Relaxed structures from a DFT study of Gd on Al's site in InAl7N8 (Cm)

They can include metastable forms and reference structures, such as a clean host or a free molecule. Learned potentials proposed many of the starting structures, and made any amorphous part.

A periodic cell (Al27GdIn4N32, charge +1, atomic moments summing to 0.8 μB), relaxed in r2SCAN:
64
Lattice="-5.0701 6.3149 5.4776 5.0701 6.3149 -5.4776 -5.1002 6.3149 -5.4806" pbc="T T T"
Al -0.027 10.954 -8.197
N -0.752 9.422 -7.452
Al -2.629 9.459 -7.331
Al -2.583 12.553 -7.272
Al -2.722 15.868 -7.271
N -0.696 12.343 -7.137
N -2.962 6.333 -5.486
Al -0.031 6.331 -5.476
N -3.165 9.471 -5.473
In -0.029 9.501 -5.515
N 2.065 9.507 -5.505
N -3.012 12.621 -5.446
Al -0.025 12.565 -5.383
Al -5.121 15.795 -5.423
N -3.189 15.801 -5.424
Al 2.463 7.904 -4.613
N -0.6 7.795 -4.479
Al -2.479 7.902 -4.545
N -5.752 10.912 -4.461
Al -2.565 11.04 -4.518
Al -2.558 14.212 -4.533
N -5.763 14.323 -4.474
N -5.752 17.281 -4.462
N -0.699 11.124 -4.423
Al -0.013 4.763 -2.752
N -3.186 4.74 -2.723
N 1.881 4.732 -2.741
Gd -5.224 7.908 -2.69
N -2.97 7.925 -2.723
Al 0.014 7.888 -2.725
N 1.994 7.883 -2.714
N -3.192 11.03 -2.709
Al -5.094 11.147 -2.725
Al -0.021 11.077 -2.72
Al -5.089 14.231 -2.744
N -3.182 14.236 -2.728
N -0.655 6.315 -1.957
N -0.732 12.641 -1.993
N -0.592 3.184 -1.889
Al -2.506 3.17 -1.847
Al -2.539 6.31 -1.831
Al -2.43 9.492 -1.825
N -0.513 9.487 -1.795
N -5.932 9.787 -1.814
Al -2.61 12.64 -1.841
Al -7.589 12.656 -1.848
N -5.674 12.694 -1.831
Al -0.011 3.194 -0.071
N -3.144 6.317 0.013
In -0.011 6.32 0.009
N -2.945 9.481 -0.006
N -3.171 12.616 -0.003
In -5.044 9.508 0.053
N -0.753 1.713 0.722
Al -2.548 4.732 0.948
Al -2.537 7.898 0.946
Al -7.623 11.071 0.948
Al -2.529 11.067 0.942
N -5.743 7.777 0.968
N -5.75 11.202 0.999
N -3.202 4.798 2.743
Al -5.1 7.886 2.728
N -3.194 7.882 2.74
In -5.031 6.29 5.412

A periodic cell (Al55GdIn8N64), relaxed in r2SCAN:
128
Lattice="-10.1702 -6.3149 -0.003 10.1702 -6.3149 0.003 0.0301 -6.3149 10.9582" pbc="T T T"
Al -0.024 -9.475 0.038
N 1.922 -9.478 0.023
In -10.156 -6.317 0.001
N -8.041 -6.316 0.005
Al -5.09 -6.316 0.031
N -3.144 -6.316 0.028
N 2.099 -6.316 0.002
Al 5.05 -6.316 0.038
N 7.013 -6.316 0.035
Al -0.024 -3.156 0.039
N 1.922 -3.153 0.023
Al -2.542 -10.997 0.905
Al 2.577 -11.048 0.942
Al -7.592 -7.899 0.938
Al 2.525 -7.895 0.944
Al 7.629 -7.949 0.907
Al 2.525 -4.737 0.945
N -0.657 -10.945 1.028
N -0.655 -8.01 1.023
Al -2.537 -7.888 0.959
N -5.719 -7.783 1.007
N 4.389 -7.786 0.986
N -5.72 -4.849 1.006
N 4.389 -4.846 0.986
Al -2.536 -4.743 0.958
N -0.654 -4.621 1.024
N -0.657 -1.685 1.029
N -3.287 -10.819 2.611
N 6.883 -8.127 2.613
Al 0.08 -11.009 2.746
N 1.966 -11.008 2.742
Al -10.09 -7.937 2.743
N -8.205 -7.938 2.739
Al 5.03 -7.938 2.718
Al 5.03 -4.694 2.719
Al -5.096 -7.865 2.76
Al 0.002 -7.909 2.763
N 1.92 -7.907 2.769
N -3.178 -7.831 2.765
Al -5.097 -4.767 2.759
N -3.179 -4.8 2.764
Al 0.002 -4.721 2.764
N 1.921 -4.724 2.769
N -0.702 -9.482 3.519
N -5.81 -6.316 3.522
N 4.442 -6.316 3.508
N -0.703 -3.149 3.52
Gd -2.512 -12.629 3.617
Al 7.566 -9.541 3.63
Al -2.603 -9.405 3.628
Al 2.517 -6.316 3.65
N -0.27 -12.63 3.686
Al 2.461 -12.63 3.656
Al -7.569 -9.474 3.662
N -5.67 -9.453 3.68
Al 2.601 -9.471 3.665
N 4.5 -9.493 3.683
Al -2.483 -6.315 3.66
N -0.561 -6.315 3.672
In 0.018 -15.783 5.479
N 2.005 -12.63 5.543
N -8.042 -9.466 5.488
Al -5.085 -9.472 5.517
N -3.128 -9.477 5.502
In 0.018 -9.478 5.478
N 2.129 -9.479 5.491
Al 5.085 -9.472 5.52
N 7.042 -9.468 5.504
In -5.068 -6.315 5.468
N -2.952 -6.315 5.487
Al 0.006 -6.315 5.517
N 1.964 -6.315 5.504
In 5.053 -6.315 5.517
Al 0.081 -12.63 5.558
N -3.035 -12.631 5.737
Al 2.589 -14.217 6.45
Al 7.653 -11.058 6.438
Al -7.614 -11.039 6.439
Al -2.517 -7.886 6.436
Al 2.557 -7.905 6.442
Al -2.521 -14.224 6.504
N -0.634 -14.092 6.501
N -0.635 -11.168 6.5
Al -2.521 -11.037 6.503
Al 2.589 -11.043 6.45
N -5.742 -10.919 6.505
N 4.463 -10.936 6.501
N -5.708 -8.009 6.498
N 4.429 -8.025 6.509
N -0.636 -7.779 6.494
N -0.637 -4.851 6.495
Al 0.017 -14.192 8.244
N 1.928 -14.191 8.248
N -8.247 -11.07 8.245
Al 0.016 -11.068 8.243
N 1.928 -11.07 8.248
Al -5.078 -11.028 8.242
Al 5.098 -11.033 8.243
N 7.015 -11.035 8.246
Al -5.072 -7.912 8.24
N -3.156 -7.91 8.243
Al 0.012 -7.873 8.238
N 1.924 -7.876 8.248
Al 5.092 -7.918 8.246
Al 0.012 -4.758 8.238
N -3.166 -14.246 8.282
N -3.166 -11.015 8.281
N -0.695 -12.63 8.999
N -5.781 -9.47 9.004
N 4.389 -9.475 9.008
N -0.691 -6.316 9.009
Al -2.466 -15.79 9.127
N -0.547 -15.792 9.143
Al 2.503 -15.786 9.134
Al -7.556 -12.63 9.129
N -5.635 -12.63 9.142
Al -2.585 -12.63 9.137
Al 2.61 -12.63 9.136
N 4.531 -12.63 9.145
Al 7.591 -12.63 9.134
Al -2.466 -9.472 9.126
N -0.547 -9.468 9.143
Al 2.503 -9.475 9.135
N -2.927 -15.756 10.928
N -2.928 -9.505 10.928
In -5.036 -15.792 10.953
In 0.023 -12.63 10.957
In -5.036 -9.471 10.952

A periodic cell (Al27GdIn4N32), relaxed in HSE06:
64
Lattice="-5.0701 6.3149 5.4776 5.0701 6.3149 -5.4776 -5.1002 6.3149 -5.4806" pbc="T T T"
Al 0.054 11.018 -8.212
N -0.739 9.501 -7.436
Al -2.639 9.415 -7.329
Gd -2.546 12.636 -7.333
N -0.298 12.637 -7.274
Al -2.639 15.859 -7.329
N -3.005 6.322 -5.479
In 5.062 6.322 -5.482
N -3.169 9.491 -5.46
In -0.004 9.493 -5.488
N 2.097 9.53 -5.506
N -3.169 15.782 -5.46
Al -0.032 6.322 -5.444
N 1.922 6.322 -5.43
Al -5.121 9.478 -5.44
Al -5.121 15.795 -5.439
N -3.07 12.637 -5.207
Al -2.548 7.901 -4.559
Al 2.525 7.968 -4.577
N -0.689 7.798 -4.511
N -5.755 8.004 -4.454
N -0.661 11.171 -4.461
N -5.756 17.269 -4.454
N -5.755 10.929 -4.448
Al -2.555 11.042 -4.446
Al -2.555 14.231 -4.446
N -5.756 14.345 -4.448
N 1.782 4.51 -2.868
N 1.782 8.135 -2.868
Al -0.076 4.7 -2.765
Al -0.076 7.944 -2.765
N -3.121 4.707 -2.746
Al -5.017 7.941 -2.735
N -3.121 7.937 -2.747
Al -5.105 11.033 -2.709
N -3.197 11.02 -2.658
Al -0.018 11.087 -2.713
Al -5.105 14.241 -2.709
N -3.197 14.253 -2.658
N -0.658 6.322 -1.974
N -5.809 9.458 -1.958
N -0.735 12.637 -1.951
N -0.597 3.137 -1.8
Al -2.492 3.169 -1.822
Al -2.612 6.322 -1.837
Al -2.492 9.475 -1.822
N -0.597 9.507 -1.8
Al -7.583 12.637 -1.82
N -5.662 12.637 -1.816
Al -2.62 12.636 -1.812
In -0.052 6.322 0.031
N -2.973 9.429 -0.028
In -5.074 9.467 -0.01
Al -5.013 6.322 0.076
N -3.08 6.322 0.05
Al -2.546 10.991 0.901
Al -7.618 11.058 0.919
Al -2.523 4.742 0.972
N -5.732 7.788 1.017
Al -2.524 7.902 0.972
N -5.76 11.16 0.967
N -3.176 4.808 2.769
N -3.176 7.836 2.769
Al -5.088 7.872 2.765

A periodic cell (Al27GdIn4N32, charge +2), relaxed in HSE06:
64
Lattice="-5.0701 6.3149 5.4776 5.0701 6.3149 -5.4776 -5.1002 6.3149 -5.4806" pbc="T T T"
Al 0.125 10.98 -8.174
Gd -2.227 12.683 -7.919
N -0.764 9.513 -7.42
N -0.105 12.648 -7.268
Al -2.648 9.384 -7.141
N -3.171 11.899 -6.087
In -5.051 6.369 -5.466
In -0.031 9.498 -5.455
N 2.059 9.595 -5.524
N -3.165 15.819 -5.471
Al -0.034 6.309 -5.419
N 1.93 6.354 -5.438
Al -5.129 9.448 -5.411
Al -5.108 15.811 -5.434
N -3.199 9.263 -5.342
Al 2.481 8.076 -4.619
Al -2.588 10.88 -4.577
Al -2.497 7.799 -4.491
N -0.651 7.777 -4.486
N -5.748 10.943 -4.467
N -0.73 11.183 -4.452
N -5.696 14.338 -4.461
N -5.819 7.978 -4.388
Al -2.512 14.49 -4.376
N -5.798 17.317 -4.395
N 1.743 8.189 -2.884
N -3.086 4.672 -2.76
Al -0.099 7.936 -2.719
Al -4.94 8.002 -2.725
N -3.096 7.952 -2.726
Al -5.12 11.054 -2.727
N -3.2 11.061 -2.746
Al -0.023 11.097 -2.717
Al -5.146 14.237 -2.691
N -3.231 14.238 -2.706
Al -0.195 4.758 -2.561
N 1.573 4.717 -1.866
N -0.825 6.385 -1.931
N -5.799 9.474 -1.943
Al -2.48 9.484 -1.889
Al -7.708 9.571 -1.879
N -0.725 12.639 -1.922
Al -2.601 12.652 -1.891
N -0.655 3.078 -1.774
Al -2.512 3.164 -1.805
Al -2.736 6.341 -1.774
N -0.601 9.546 -1.766
N -5.661 12.639 -1.793
Al -7.583 12.657 -1.827
In 0 6.321 -0.024
N -2.973 9.426 -0.049
In -5.072 9.46 0
N -8.034 12.587 0.005
Al -5.032 6.299 0.084
N -3.112 6.356 0.121
Al -2.409 11.036 0.48
Al -7.543 11.076 0.947
Al -2.518 4.788 0.981
N -5.811 7.762 1.002
Al -2.489 7.904 0.986
N -5.652 11.139 1.074
N -3.182 4.841 2.77
Al -5.101 7.871 2.773
N -3.185 7.919 2.771

A periodic cell (Al27GdIn4N32, charge -2), relaxed in HSE06:
64
Lattice="-5.0701 6.3149 5.4776 5.0701 6.3149 -5.4776 -5.1002 6.3149 -5.4806" pbc="T T T"
Al -0.02 10.984 -8.229
N -0.774 9.47 -7.441
Al -2.664 9.418 -7.324
Gd -2.637 12.629 -7.277
N -0.284 12.629 -7.281
Al -2.664 15.842 -7.323
N -3.016 6.315 -5.456
In 5.051 6.315 -5.466
In 0.011 9.47 -5.507
N 2.105 9.539 -5.501
Al -0.041 6.315 -5.426
N 1.921 6.315 -5.436
Al -5.12 9.546 -5.446
N -3.163 9.484 -5.449
Al -0.06 12.63 -5.36
Al -5.12 15.714 -5.446
N -3.164 15.776 -5.448
N -2.763 12.631 -5.078
Al 2.515 7.969 -4.58
N -0.682 7.807 -4.522
Al -2.545 7.888 -4.521
N -5.771 8.027 -4.487
N -5.766 10.995 -4.455
N -5.764 14.262 -4.459
N -5.771 17.233 -4.487
Al -2.508 11.013 -4.402
N -0.613 11.098 -4.416
Al -2.508 14.247 -4.401
N 1.771 4.5 -2.891
N 1.769 8.129 -2.889
N -3.234 4.628 -2.763
Al -5.091 7.96 -2.751
N -3.234 8.002 -2.763
Al -0.119 4.774 -2.705
Al -0.121 7.858 -2.708
Al -5.121 11.048 -2.727
Al -0.004 11.057 -2.686
Al -5.12 14.211 -2.728
N -3.212 11.01 -2.628
N -3.212 14.25 -2.628
N -1.073 6.317 -2.23
N -5.844 9.474 -1.961
Al -2.85 6.315 -1.87
N -0.729 12.63 -1.948
N -0.615 3.14 -1.794
Al -2.51 3.174 -1.816
Al -2.51 9.456 -1.817
N -0.615 9.489 -1.794
Al -7.584 12.63 -1.794
N -5.67 12.629 -1.794
Al -2.621 12.63 -1.822
In 0.051 6.311 -0.189
N -2.964 9.405 -0.024
In -5.058 9.476 -0.027
N -3.183 6.315 0.07
Al -2.554 10.975 0.896
Al -2.533 4.774 0.965
Al -2.531 7.855 0.964
Al -7.615 11.057 0.957
N -5.751 11.139 0.958
N -5.683 7.847 1.062
N -3.173 4.807 2.792
N -3.172 7.822 2.792
Al -5.074 7.888 2.791

A periodic cell (Al27GdIn4N32, charge -1, net moment 1 μB), relaxed in HSE06:
64
Lattice="-5.0701 6.3149 5.4776 5.0701 6.3149 -5.4776 -5.1002 6.3149 -5.4806" pbc="T T T"
Al 0.019 11.012 -8.218
N -0.747 9.488 -7.439
Al -2.642 9.42 -7.329
Gd -2.61 12.635 -7.298
N -0.317 12.636 -7.274
Al -2.642 15.853 -7.328
N -3.003 6.322 -5.471
N -3.157 9.493 -5.456
In 0.013 9.489 -5.498
N 2.111 9.54 -5.5
N -3.157 15.782 -5.455
Al -0.031 6.321 -5.436
N 1.928 6.322 -5.432
Al -5.112 9.521 -5.445
Al -5.112 15.754 -5.446
N -2.94 12.638 -5.1
Al 2.533 7.971 -4.578
N -0.681 7.809 -4.52
Al -2.543 7.902 -4.548
N -5.75 8.022 -4.473
N -5.749 10.971 -4.452
N -5.746 14.3 -4.457
N -5.749 17.252 -4.473
Al -2.522 11.028 -4.416
N -0.63 11.146 -4.446
Al -2.521 14.247 -4.415
N 1.783 4.506 -2.883
N 1.782 8.136 -2.88
N -3.167 4.686 -2.754
N -3.168 7.959 -2.755
Al -0.085 4.725 -2.744
Al -5.052 7.946 -2.74
Al -0.088 7.921 -2.748
Al -5.104 11.043 -2.718
Al -0.005 11.08 -2.704
Al -5.103 14.229 -2.72
N -3.197 11.012 -2.637
N -3.197 14.263 -2.637
N -0.836 6.325 -2.089
N -5.817 9.469 -1.958
Al -2.698 6.323 -1.853
N -0.725 12.637 -1.948
N -0.6 3.138 -1.803
Al -2.495 3.18 -1.817
Al -2.495 9.465 -1.818
N -0.6 9.507 -1.803
Al -7.575 12.636 -1.81
N -5.658 12.637 -1.806
Al -2.615 12.637 -1.817
In 0.036 6.317 -0.082
In -0.007 0.007 0.003
N -2.958 9.419 -0.024
In -5.056 9.471 -0.019
Al -5.05 6.322 0.084
N -3.119 6.322 0.051
Al -2.536 10.988 0.898
Al -7.612 11.058 0.93
Al -2.513 4.765 0.966
N -5.7 7.813 1.033
Al -2.512 7.879 0.965
N -5.75 11.151 0.961
N -3.166 4.811 2.777
N -3.165 7.832 2.776
Al -5.074 7.88 2.774

A periodic cell (Al27GdIn4N32, charge +1, net moment 1 μB), relaxed in HSE06:
64
Lattice="-5.0701 6.3149 5.4776 5.0701 6.3149 -5.4776 -5.1002 6.3149 -5.4806" pbc="T T T"
Al 0.044 11.019 -8.223
N -0.737 9.497 -7.445
Al -2.632 9.419 -7.336
Gd -2.575 12.635 -7.252
N -0.325 12.637 -7.278
Al -2.632 15.856 -7.336
Al -5.113 9.464 -5.456
N -3.166 9.489 -5.466
In -0.001 9.492 -5.501
N 2.104 9.532 -5.493
Al -5.113 15.809 -5.456
N -3.166 15.784 -5.466
Al -0.03 6.322 -5.449
N 1.924 6.322 -5.434
N -3.121 12.637 -5.05
Al -2.545 7.89 -4.563
Al 2.533 7.955 -4.577
N -0.686 7.801 -4.518
N -5.751 8.006 -4.466
N -5.729 10.926 -4.455
N -0.681 11.18 -4.484
N -5.729 14.347 -4.455
N -5.75 17.267 -4.466
Al -2.557 10.966 -4.392
Al -2.557 14.307 -4.392
N 1.801 4.545 -2.856
N 1.802 8.1 -2.856
N -3.127 4.709 -2.751
Al -0.066 4.694 -2.782
N -3.127 7.935 -2.751
Al -0.066 7.95 -2.783
Al -5.025 7.94 -2.745
Al -5.101 11.035 -2.697
Al -0.023 11.092 -2.723
Al -5.101 14.238 -2.697
N -3.198 11.009 -2.632
N -3.198 14.264 -2.632
N -0.649 6.322 -1.996
N -5.808 9.462 -1.967
N -0.734 12.637 -1.961
Al -2.616 6.322 -1.859
N -0.59 3.138 -1.814
Al -2.486 3.186 -1.809
Al -2.486 9.458 -1.809
N -0.59 9.506 -1.813
Al -7.585 12.637 -1.826
N -5.664 12.637 -1.824
Al -2.615 12.637 -1.802
N -3.065 6.322 0.038
In -0.154 6.322 0
N -2.966 9.427 -0.015
In -5.071 9.467 -0.023
N -8.073 12.636 -0.011
Al -4.997 6.322 0.061
Al -2.537 11.004 0.901
Al -7.614 11.068 0.915
Al -2.525 4.739 0.973
N -5.751 7.779 0.993
Al -2.525 7.905 0.973
N -5.755 11.157 0.959
N -3.175 4.803 2.757
N -3.175 7.842 2.757
Al -5.093 7.867 2.755
In -5.075 6.322 5.464

A periodic cell (Al27GdIn4N32), relaxed in DD-RSH-CAM:
64
Lattice="-5.0701 6.3149 5.4776 5.0701 6.3149 -5.4776 -5.1002 6.3149 -5.4806" pbc="T T T"
Al 0.056 11.017 -8.213
N -0.738 9.501 -7.438
Al -2.639 9.413 -7.332
Gd -2.548 12.636 -7.332
N -0.292 12.637 -7.274
Al -2.639 15.861 -7.332
N -3.004 6.322 -5.479
In 5.06 6.322 -5.481
N -3.168 9.491 -5.46
In -0.007 9.493 -5.488
N 2.097 9.531 -5.507
N -3.168 15.782 -5.461
Al -0.034 6.322 -5.442
N 1.923 6.322 -5.429
Al -5.122 9.479 -5.438
Al -5.122 15.795 -5.438
N -3.074 12.637 -5.2
Al -2.546 7.899 -4.559
Al 2.526 7.973 -4.577
N -0.69 7.797 -4.51
N -5.755 8.007 -4.452
N -0.661 11.174 -4.46
N -5.756 17.267 -4.452
N -5.757 10.926 -4.446
Al -2.554 11.045 -4.443
Al -2.554 14.228 -4.443
N -5.757 14.348 -4.446
N 1.779 4.503 -2.872
N 1.779 8.141 -2.872
Al -0.076 4.698 -2.767
Al -0.076 7.946 -2.767
N -3.12 4.706 -2.747
Al -5.014 7.942 -2.736
N -3.12 7.938 -2.748
Al -5.105 11.032 -2.71
N -3.197 11.02 -2.657
Al -0.019 11.088 -2.714
Al -5.105 14.242 -2.71
N -3.197 14.253 -2.657
N -0.656 6.322 -1.976
N -5.809 9.458 -1.96
N -0.734 12.637 -1.952
N -0.598 3.136 -1.801
Al -2.492 3.169 -1.821
Al -2.611 6.322 -1.838
Al -2.492 9.475 -1.821
N -0.598 9.508 -1.8
Al -7.584 12.637 -1.82
N -5.664 12.637 -1.816
Al -2.619 12.636 -1.812
In -0.057 6.322 0.036
N -2.973 9.428 -0.029
In -5.077 9.466 -0.01
Al -5.01 6.322 0.077
N -3.077 6.322 0.051
Al -2.545 10.987 0.9
Al -7.617 11.06 0.919
Al -2.522 4.74 0.972
N -5.732 7.785 1.018
Al -2.523 7.904 0.972
N -5.761 11.162 0.968
N -3.176 4.809 2.769
N -3.176 7.835 2.769
Al -5.089 7.871 2.764

A periodic cell (Al27GdIn4N32, charge -1, net moment 1 μB), relaxed in DD-RSH-CAM:
64
Lattice="-5.0701 6.3149 5.4776 5.0701 6.3149 -5.4776 -5.1002 6.3149 -5.4806" pbc="T T T"
Al 0.026 11.01 -8.222
N -0.744 9.49 -7.444
Al -2.64 9.416 -7.332
Gd -2.602 12.634 -7.306
N -0.295 12.636 -7.272
Al -2.64 15.857 -7.331
N -3.001 6.322 -5.472
In 5.063 6.323 -5.476
N -3.154 9.493 -5.457
In 0.008 9.49 -5.497
N 2.108 9.542 -5.505
N -3.155 15.781 -5.456
Al -0.03 6.322 -5.432
N 1.932 6.322 -5.433
Al -5.112 9.52 -5.445
Al -5.113 15.756 -5.445
N -2.944 12.64 -5.095
Al 2.531 7.978 -4.583
N -0.685 7.807 -4.519
Al -2.544 7.899 -4.548
N -5.753 8.024 -4.472
N -5.751 14.307 -4.454
N -5.752 17.251 -4.472
N -5.755 10.961 -4.447
Al -2.526 11.034 -4.412
N -0.635 11.149 -4.444
Al -2.524 14.243 -4.41
N 1.782 4.494 -2.893
N 1.78 8.147 -2.888
N -3.164 4.687 -2.753
Al -0.09 7.924 -2.751
N -3.165 7.958 -2.754
Al -0.087 4.724 -2.745
Al -5.045 7.949 -2.744
Al -5.105 11.043 -2.719
Al -0.005 11.082 -2.707
Al -5.105 14.229 -2.721
N -3.198 11.011 -2.634
N -3.198 14.263 -2.633
N -0.832 6.326 -2.084
N -5.815 9.468 -1.963
N -0.725 12.637 -1.952
Al -2.69 6.323 -1.853
N -0.6 3.134 -1.804
Al -2.493 3.179 -1.818
Al -2.494 9.465 -1.819
N -0.6 9.509 -1.804
Al -7.574 12.637 -1.81
N -5.658 12.637 -1.803
Al -2.614 12.637 -1.819
In 0.026 6.315 -0.064
N -2.96 9.415 -0.028
In -5.061 9.472 -0.016
Al -5.044 6.322 0.091
N -3.113 6.321 0.052
Al -2.538 10.98 0.892
Al -7.613 11.059 0.931
Al -2.517 4.761 0.969
N -5.703 7.81 1.034
Al -2.514 7.881 0.967
N -5.754 11.154 0.962
N -3.167 4.813 2.779
N -3.166 7.831 2.778
Al -5.074 7.877 2.771

A periodic cell (Al27GdIn4N32, charge +1, net moment 1 μB), relaxed in DD-RSH-CAM:
64
Lattice="-5.0701 6.3149 5.4776 5.0701 6.3149 -5.4776 -5.1002 6.3149 -5.4806" pbc="T T T"
Al 0.041 11.019 -8.226
N -0.737 9.497 -7.449
Al -2.63 9.417 -7.341
N -0.341 12.637 -7.28
Al -2.629 15.857 -7.342
Gd -2.598 12.637 -7.249
Al -0.03 6.322 -5.453
Al -5.115 9.469 -5.454
N -3.163 9.494 -5.468
In 0 9.49 -5.504
N 2.103 9.528 -5.498
Al -5.115 15.805 -5.454
N -3.162 15.78 -5.468
N 1.926 6.323 -5.441
N -3.13 12.637 -5.029
Al -2.542 7.888 -4.567
Al 2.536 7.957 -4.581
N -0.685 7.8 -4.521
N -5.749 8.008 -4.47
N -5.738 10.923 -4.456
N -0.674 11.18 -4.486
N -5.738 14.351 -4.456
N -5.749 17.267 -4.47
Al -2.54 10.96 -4.391
Al -2.54 14.314 -4.391
N 1.803 4.542 -2.862
N 1.802 8.103 -2.862
N -3.128 4.709 -2.755
Al -0.065 4.695 -2.788
N -3.128 7.936 -2.755
Al -0.065 7.95 -2.788
Al -5.029 7.94 -2.748
Al -5.104 11.034 -2.707
Al -0.021 11.092 -2.725
Al -5.103 14.24 -2.707
N -3.198 11.01 -2.642
N -3.197 14.264 -2.642
N -0.649 6.322 -2.005
N -5.807 9.462 -1.972
N -0.734 12.637 -1.966
Al -2.617 6.322 -1.868
N -0.592 3.141 -1.817
Al -2.489 3.186 -1.811
Al -2.489 9.458 -1.811
N -0.592 9.504 -1.817
Al -7.584 12.637 -1.831
N -5.664 12.637 -1.829
Al -2.614 12.637 -1.81
N -3.058 6.322 0.035
In -0.177 6.322 0.001
N -2.967 9.431 -0.02
In -5.07 9.469 -0.027
N -8.071 12.637 -0.016
Al -4.992 6.322 0.059
Al -2.535 11.002 0.896
Al -7.613 11.071 0.911
Al -2.525 4.73 0.973
N -5.744 7.78 0.992
Al -2.526 7.914 0.973
N -5.756 11.159 0.957
N -3.177 4.802 2.757
N -3.176 7.842 2.757
Al -5.09 7.867 2.753
In -5.075 6.322 5.461

A periodic cell (Al27GdIn4N32, charge +2), relaxed in DD-RSH-CAM:
64
Lattice="-5.0701 6.3149 5.4776 5.0701 6.3149 -5.4776 -5.1002 6.3149 -5.4806" pbc="T T T"
Al 0.121 10.977 -8.179
Gd -2.253 12.68 -7.894
N -0.765 9.508 -7.422
N -0.103 12.643 -7.27
Al -2.65 9.379 -7.133
N -3.197 11.881 -6.072
In -5.048 6.374 -5.472
In -0.032 9.494 -5.456
N 2.059 9.589 -5.521
N -3.164 15.824 -5.466
Al -0.033 6.313 -5.418
N 1.935 6.35 -5.447
Al -5.128 9.446 -5.409
Al -5.107 15.799 -5.438
N -3.194 9.259 -5.335
Al 2.487 8.074 -4.615
Al -2.579 10.874 -4.581
Al -2.496 7.798 -4.488
N -0.653 7.777 -4.486
N -5.753 10.935 -4.461
N -0.721 11.185 -4.456
N -5.7 14.335 -4.461
N -5.815 7.978 -4.387
Al -2.493 14.515 -4.365
N -5.789 17.313 -4.407
N 1.739 8.2 -2.889
N -3.093 4.671 -2.757
N -3.195 11.058 -2.75
Al -0.1 7.938 -2.723
Al -4.944 8.001 -2.723
N -3.103 7.952 -2.727
Al -5.115 11.053 -2.727
Al -0.022 11.1 -2.719
Al -5.14 14.238 -2.697
N -3.224 14.245 -2.709
Al -0.2 4.758 -2.563
N 1.557 4.698 -1.851
N -0.829 6.385 -1.941
N -5.799 9.477 -1.945
Al -2.481 9.479 -1.89
Al -7.708 9.571 -1.877
N -0.724 12.64 -1.928
Al -2.598 12.655 -1.905
N -0.659 3.08 -1.773
Al -2.512 3.169 -1.798
Al -2.736 6.344 -1.778
N -0.604 9.548 -1.772
N -5.662 12.64 -1.796
Al -7.583 12.653 -1.819
N -2.971 9.434 -0.052
In -0.023 6.316 -0.033
In -5.072 9.468 -0.001
N -8.031 12.588 0.012
Al -5.03 6.306 0.083
N -3.109 6.355 0.121
Al -2.393 11.039 0.463
Al -2.52 4.783 0.981
N -5.799 7.771 1.007
Al -2.491 7.911 0.984
Al -7.542 11.083 0.953
N -5.654 11.145 1.073
N -3.179 4.84 2.771
Al -5.096 7.874 2.778
N -3.179 7.915 2.774

A periodic cell (Al27GdIn4N32, charge -2), relaxed in DD-RSH-CAM:
64
Lattice="-5.0701 6.3149 5.4776 5.0701 6.3149 -5.4776 -5.1002 6.3149 -5.4806" pbc="T T T"
Al -0.013 10.983 -8.229
N -0.771 9.473 -7.442
Al -2.662 9.416 -7.328
Gd -2.644 12.629 -7.278
N -0.276 12.629 -7.28
Al -2.662 15.843 -7.327
N -3.016 6.315 -5.457
In 5.048 6.315 -5.465
N -3.161 9.483 -5.45
In 0.007 9.471 -5.503
N 2.104 9.539 -5.504
Al -0.043 6.315 -5.426
N 1.922 6.315 -5.436
Al -5.121 9.544 -5.446
Al -0.051 12.63 -5.358
Al -5.121 15.716 -5.445
N -3.161 15.776 -5.45
N -2.777 12.631 -5.074
Al 2.516 7.975 -4.582
N -0.684 7.803 -4.522
Al -2.544 7.886 -4.522
N -5.772 8.029 -4.484
N -5.768 10.989 -4.453
N -5.766 14.268 -4.456
N -5.771 17.231 -4.484
Al -2.508 11.019 -4.401
N -0.615 11.104 -4.415
Al -2.508 14.242 -4.401
N 1.768 4.492 -2.897
N 1.766 8.136 -2.895
N -3.229 4.629 -2.763
Al -5.084 7.961 -2.751
N -3.23 8.001 -2.764
Al -0.122 4.771 -2.709
Al -0.124 7.861 -2.712
Al -5.122 11.046 -2.727
Al -0.006 11.058 -2.687
Al -5.121 14.213 -2.728
N -3.213 11.011 -2.629
N -3.213 14.249 -2.629
N -1.062 6.317 -2.215
N -5.842 9.471 -1.963
Al -2.842 6.315 -1.871
N -0.729 12.63 -1.949
N -0.618 3.138 -1.794
Al -2.511 3.172 -1.817
Al -2.511 9.458 -1.818
N -0.618 9.492 -1.795
Al -7.586 12.63 -1.795
N -5.672 12.629 -1.796
Al -2.62 12.63 -1.823
In 0.046 6.311 -0.177
N -2.965 9.405 -0.027
In -5.062 9.475 -0.024
N -3.175 6.315 0.073
Al -2.553 10.969 0.895
Al -2.533 4.77 0.967
Al -2.532 7.859 0.965
Al -7.614 11.059 0.956
N -5.754 11.142 0.958
N -5.684 7.841 1.063
N -3.174 4.807 2.793
N -3.173 7.822 2.793
Al -5.076 7.887 2.79
